Relaxed structures from a DFT study of SiClCH3 adsorbed on Ru/Si-terminated CsCl-type RuSi(110)

They can include metastable forms and reference structures, such as a clean host or a free molecule. Learned potentials proposed many of the starting structures, and made any amorphous part.

A slab (CClH3Ru32Si33), relaxed in rev-vdW-DF2 with the first 32 atoms held:
70
Lattice="10.1525 0 0 -3.3842 9.5719 0 0 0 22.5" pbc="T T F"
Ru 0.846 1.196 6
Si 3.384 1.196 6
Ru 5.922 1.196 6
Si 8.46 1.196 6
Si 0 3.59 6
Ru 2.538 3.59 6
Si 5.076 3.59 6
Ru 7.614 3.59 6
Ru -0.846 5.982 6
Si 1.692 5.982 6
Ru 4.23 5.982 6
Si 6.768 5.982 6
Si -1.692 8.375 6
Ru 0.846 8.375 6
Si 3.384 8.375 6
Ru 5.922 8.375 6
Si 0 0 8.072
Ru 2.538 0 8.072
Si 5.076 0 8.072
Ru 7.614 0 8.072
Ru -0.846 2.393 8.072
Si 1.692 2.393 8.072
Ru 4.23 2.393 8.072
Si 6.768 2.393 8.072
Si -1.692 4.786 8.072
Ru 0.846 4.786 8.072
Si 3.384 4.786 8.072
Ru 5.922 4.786 8.072
Ru -2.538 7.179 8.072
Si 0 7.179 8.072
Ru 2.538 7.179 8.072
Si 5.076 7.179 8.072
Ru 0.843 1.199 10.089
Ru 5.925 1.195 10.088
Ru 2.522 3.597 10.11
Ru 7.617 3.587 10.088
Ru -0.833 5.969 10.11
Ru 4.218 5.995 10.11
Ru 0.863 8.368 10.11
Ru 5.919 8.378 10.089
Si 3.384 1.198 10.182
Si 8.46 1.197 10.19
Si -0.02 3.561 10.153
Si 5.086 3.582 10.178
Si 1.694 5.981 10.225
Si 6.767 5.982 10.182
Si -1.704 8.384 10.177
Si 3.405 8.404 10.153
Ru 2.525 0.017 12.124
Ru -0.837 2.406 12.125
Ru 4.241 2.373 12.124
Ru 5.944 4.782 12.124
Ru 7.594 7.186 12.124
Ru 4.221 9.559 12.125
Si 3.439 4.747 12.198
Ru 0.859 4.803 12.212
Si -0.053 7.216 12.175
Ru 2.527 7.161 12.212
Si 10.147 0.004 12.27
Si 1.703 2.417 12.314
Si 6.773 2.39 12.268
Si -1.671 4.808 12.317
Si 5.058 7.161 12.314
Si 1.679 9.544 12.316
Si 1.692 5.983 14.188
H -0.221 7.33 15.091
Cl 3.117 4.977 15.397
C 0.608 6.75 15.521
H 0.196 5.952 16.158
H 1.221 7.412 16.152

A slab (CClH3Ru32Si33), relaxed in rev-vdW-DF2 with the first 32 atoms held:
70
Lattice="10.1525 0 0 -3.3842 9.5719 0 0 0 22.5" pbc="T T F"
Ru 0.846 1.196 6
Si 3.384 1.196 6
Ru 5.922 1.196 6
Si 8.46 1.196 6
Si 0 3.59 6
Ru 2.538 3.59 6
Si 5.076 3.59 6
Ru 7.614 3.59 6
Ru -0.846 5.982 6
Si 1.692 5.982 6
Ru 4.23 5.982 6
Si 6.768 5.982 6
Si -1.692 8.375 6
Ru 0.846 8.375 6
Si 3.384 8.375 6
Ru 5.922 8.375 6
Si 0 0 8.072
Ru 2.538 0 8.072
Si 5.076 0 8.072
Ru 7.614 0 8.072
Ru -0.846 2.393 8.072
Si 1.692 2.393 8.072
Ru 4.23 2.393 8.072
Si 6.768 2.393 8.072
Si -1.692 4.786 8.072
Ru 0.846 4.786 8.072
Si 3.384 4.786 8.072
Ru 5.922 4.786 8.072
Ru -2.538 7.179 8.072
Si 0 7.179 8.072
Ru 2.538 7.179 8.072
Si 5.076 7.179 8.072
Ru 0.843 1.203 10.086
Ru 5.912 1.199 10.087
Ru 2.521 3.602 10.111
Ru 7.616 3.59 10.085
Ru -0.826 5.967 10.128
Ru 4.219 5.994 10.104
Ru 0.881 8.34 10.148
Ru 5.919 8.379 10.087
Si 3.382 1.2 10.18
Si 8.458 1.2 10.171
Si -0.002 3.58 10.192
Si 5.079 3.586 10.182
Si 1.69 5.96 10.204
Si 6.763 5.982 10.179
Si -1.709 8.383 10.176
Si 3.415 8.402 10.152
Ru 2.519 0.018 12.116
Ru 7.596 0.015 12.116
Ru 4.224 2.39 12.132
Ru 9.288 2.378 12.121
Ru 5.94 4.776 12.123
Ru 7.569 7.181 12.125
Si 5.066 0.01 12.227
Ru 0.853 4.774 12.194
Si 3.437 4.776 12.231
Si 8.442 4.772 12.243
Ru 2.584 7.139 12.212
Si -0.11 7.227 12.22
Si 1.683 2.377 12.257
Si 6.757 2.398 12.284
Si 5.063 7.17 12.3
Si 6.758 9.564 12.272
Si 1.501 6.986 14.219
Cl 0.998 4.998 14.9
H 1.176 9.093 15.468
C 1.06 8.027 15.71
H 0.027 7.834 16.032
H 1.74 7.766 16.537

A slab (CClH3Ru32Si33), relaxed in rev-vdW-DF2 with the first 32 atoms held:
70
Lattice="10.1525 0 0 -3.3842 9.5719 0 0 0 22.5" pbc="T T F"
Ru 0.846 1.196 6
Si 3.384 1.196 6
Ru 5.922 1.196 6
Si 8.46 1.196 6
Si 0 3.59 6
Ru 2.538 3.59 6
Si 5.076 3.59 6
Ru 7.614 3.59 6
Ru -0.846 5.982 6
Si 1.692 5.982 6
Ru 4.23 5.982 6
Si 6.768 5.982 6
Si -1.692 8.375 6
Ru 0.846 8.375 6
Si 3.384 8.375 6
Ru 5.922 8.375 6
Si 0 0 8.072
Ru 2.538 0 8.072
Si 5.076 0 8.072
Ru 7.614 0 8.072
Ru -0.846 2.393 8.072
Si 1.692 2.393 8.072
Ru 4.23 2.393 8.072
Si 6.768 2.393 8.072
Si -1.692 4.786 8.072
Ru 0.846 4.786 8.072
Si 3.384 4.786 8.072
Ru 5.922 4.786 8.072
Ru -2.538 7.179 8.072
Si 0 7.179 8.072
Ru 2.538 7.179 8.072
Si 5.076 7.179 8.072
Ru 0.845 1.198 10.085
Ru 5.926 1.195 10.087
Ru 2.517 3.603 10.128
Ru 7.622 3.588 10.086
Ru -0.829 5.971 10.111
Ru 4.185 6.004 10.149
Ru 0.86 8.369 10.104
Ru 5.929 8.366 10.087
Si 3.385 1.19 10.179
Si 8.464 1.196 10.172
Si -0.008 3.584 10.192
Si 5.089 3.577 10.177
Si 1.672 5.973 10.204
Si 6.773 5.982 10.18
Si -1.696 8.377 10.182
Si 3.398 8.414 10.151
Ru 2.522 0.014 12.123
Ru 4.248 2.35 12.124
Ru 9.299 2.371 12.122
Ru 5.947 4.773 12.116
Ru 7.613 7.173 12.132
Ru 4.25 9.558 12.116
Si 1.687 2.373 12.242
Si 3.467 4.698 12.223
Ru 0.831 4.79 12.193
Si -0.028 7.226 12.231
Ru 2.484 7.211 12.21
Si 5.089 7.172 12.224
Si 6.764 2.38 12.27
Si 8.449 4.773 12.259
Si -3.376 9.564 12.284
Si 1.688 9.557 12.302
Si 2.717 6.139 14.218
Cl 1.013 4.997 14.899
H 4.81 6.549 15.467
C 3.845 6.083 15.712
H 4.01 5.046 16.036
H 3.372 6.641 16.536
